Relaxed surfaces of Li4SrBaCaSi2N6 (P1)

Miller indices refer to the conventional cell with roughly a = 6.2 Å, b = 6.2 Å, c = 5.9 Å, alpha = 92.5°, beta = 92.5°, gamma = 119.0°. A slab's termination, or an adsorbate's site, needn't be the most stable one. Unless it was free, the lattice is the bulk crystal's, which may come from another functional.

A (01-1) slab (3 Ba, 3 Ca, 12 Li, 18 N, 6 Si and 3 Sr atoms), relaxed in r2SCAN with the first 17 atoms held:
45
Lattice="6.2668 0 0 2.9036 7.6899 0 0 0 28.4892" pbc="T T F"
Li 2.925 2.838 11.99
Li 6.872 3.935 12.408
N 4.513 1.288 12.731
Ba 2.514 6.421 12.796
Li 0.712 1.694 13.07
N 3.859 4.156 13.146
N 1.943 0.124 13.655
Si 4.678 2.761 13.781
Si 3.575 0.548 14.115
N 6.307 3.202 14.238
Ca 5.301 5.628 14.551
N 7.225 6.896 15.012
N 3.669 2.01 15.126
Li 1.415 1.169 15.329
Sr 2.222 4.097 15.253
Li 8.916 7.091 16.081
Li 3.692 0.498 16.499
Li 6.654 6.115 7.835
Ba 2.965 2.455 8.489
N 7.811 4.809 8.783
N 6.914 7.605 9.118
Li 3.695 5.243 9.202
N 5.087 3.624 9.555
Si 7.781 6.261 9.827
Si 6.753 4.004 9.983
N 3.095 6.733 10.339
Ca 5.577 1.37 10.353
N 1.285 2.624 10.809
N 6.755 5.43 11.113
Sr 5.309 7.641 11.059
Li 4.71 4.642 11.303
N 4.097 5.571 16.831
Ba 5.555 2.975 16.893
Li 6.862 6.049 16.902
N 0.608 0.707 17.406
N 7.806 4.4 17.797
Si 4.389 6.978 17.944
Si 3.173 4.831 18.233
N 6.056 7.362 18.269
Ca 2.203 2.134 18.545
Li 6.352 5.296 18.905
N 3.995 3.457 19.003
N 3.483 6.224 19.297
Sr 5.207 0.356 19.356
Li 3.988 4.742 20.417

A (1-10) slab (2 Ba, 2 Ca, 8 Li, 12 N, 4 Si and 2 Sr atoms), relaxed in r2SCAN with the first 10 atoms held:
30
Lattice="5.9076 0 0 0.5066 6.1964 0 0 0 25.4662" pbc="T T F"
Li 0.077 0.05 11.1
N 4.501 5.821 11.473
N 0.842 1.891 11.577
Ba 2.553 3.982 12.087
Li 4.824 1.769 12.181
Li 5.303 5.485 13.285
Sr 2.087 0.843 13.562
Li 5.977 3.097 13.849
N 4.041 2.458 13.98
N 1.101 4.898 14.117
Li 5.294 3.497 8.142
Li 5.455 0.587 8.308
Sr 2.346 4.138 8.283
N 4.416 5.528 8.578
N 0.857 2.043 8.652
Ca 2.83 1.088 9.85
N 4.409 3.08 10.06
N 0.739 4.478 10.1
Si 4.911 4.848 10.097
Si 0.288 2.699 10.158
N 0.472 1.3 15.448
Si 4.604 1.658 15.438
Ca 3.065 4.136 15.521
Si 0.503 5.716 15.546
N 4.612 6.107 15.483
Li 0.382 3.06 16.361
N 4.285 2.651 16.828
N 1.095 4.897 16.937
Ba 2.202 0.907 17.526
Li 5.179 4.371 17.544

A (10-1) slab (3 Ba, 3 Ca, 12 Li, 18 N, 6 Si and 3 Sr atoms), relaxed in r2SCAN with the first 15 atoms held:
45
Lattice="6.17 0 0 -2.8302 7.7172 0 0 0 27.3762" pbc="T T F"
Li 1.337 0.665 12.04
Sr -0.216 5.629 12.182
N 4.711 2.976 12.322
N 3.88 0.089 12.682
Li 0.69 2.817 13.234
Si 4.753 1.461 13.324
N 2.135 4.178 13.545
Si 3.851 3.75 13.737
N 0.19 0.969 13.764
Ca 2.697 6.371 14.174
N -1.434 5.112 14.384
N 3.947 2.294 14.756
Ba 2.358 0.012 14.97
Li 0.444 4.7 15.175
Li 2.184 3.145 15.336
Li 4.061 5.684 7.233
Sr 3.148 1.65 8.115
N -1.186 7.125 8.227
N 4.21 4.305 8.61
Li 1.222 6.669 8.914
N 5.143 0.644 9.338
Si -1.132 5.693 9.305
Si 0.698 0.234 9.508
Ca -0.388 2.895 9.912
N 0.414 5.203 9.863
N 1.63 1.605 10.119
Ba 2.605 4.147 10.715
N -2.034 6.559 10.654
Li 3.48 1.094 10.986
Li 2.357 7.295 11.137
Li 4.55 3.861 16.042
Sr -0.454 1.354 16.338
N 1.641 6.361 16.458
N 0.788 3.497 16.943
Li -2.08 5.933 16.855
Si 1.794 4.857 17.486
N -0.959 7.523 17.632
N 3.413 4.274 17.655
Si 0.733 7.076 17.883
Ca 2.557 2.061 18.139
N 4.466 0.723 18.577
Li -2.692 7.43 18.621
N 1.065 5.666 18.91
Ba -0.792 3.884 19.185
Li 1.379 7.151 20.097

A (001) slab (4 Ba, 4 Ca, 16 Li, 24 N, 8 Si and 4 Sr atoms), relaxed in r2SCAN with the first 22 atoms held:
60
Lattice="6.2668 0 0 0.093 10.6846 0 0 0 27.5758" pbc="T T F"
Li 5.662 0.985 11.635
Si 1.589 2.791 11.619
Li 2.575 6.327 11.635
Si 4.768 8.133 11.619
N 2.598 4.304 11.909
N 5.778 9.646 11.909
N 2.408 1.408 12.278
N 6.227 2.857 12.25
N 5.587 6.75 12.278
N 3.14 8.2 12.25
Sr 4.044 3.058 13.589
Sr 0.958 8.401 13.589
Ba 0.666 5.024 13.788
Ba 3.846 10.367 13.788
Ca 0.966 1.536 14.31
Ca 4.146 6.879 14.31
N 4.6 4.786 15.407
N 1.513 10.129 15.407
N 5.309 1.074 15.577
N 2.222 6.416 15.577
N 2.03 3.33 15.704
N 5.21 8.672 15.704
Ba 3.544 9.816 8.237
Ca 4.139 6.256 8.712
Ca 0.632 1.31 8.762
N 1.338 9.865 9.53
N 4.996 0.497 9.573
N 4.293 4.263 9.632
N 2.119 6.112 9.735
N 1.649 3.032 9.844
N 4.997 8.246 9.807
Li 3.798 2.167 10.015
Si 2.628 4.482 10.111
Si 5.968 9.742 10.141
Li 5.988 3.623 10.211
Li 2.23 8.114 10.327
Li 0.275 6.62 10.417
Li 2.169 10.463 11.261
Li 4.647 4.956 11.535
Si 2.978 4.872 16.024
Si 6.151 10.247 16.048
Li 5.651 3.051 16.238
Li 3.324 1.534 16.292
Li 2.852 8.912 16.256
Li 0.679 7.321 16.361
Li 5.441 5.334 17.116
Si 1.836 3.198 17.485
Li 3.016 6.777 17.511
Si 5.099 8.521 17.562
N 2.888 4.664 17.84
N 5.901 10.121 17.814
Li 0.528 1.198 17.857
N 2.565 1.733 18.097
N 0.21 3.464 18.062
N 3.474 8.611 18.095
Li 3.904 10.669 18.087
N 6.138 7.24 18.152
Sr 4.311 3.031 19.101
Sr 1.404 9.16 19.087
Ba 0.989 5.47 19.476
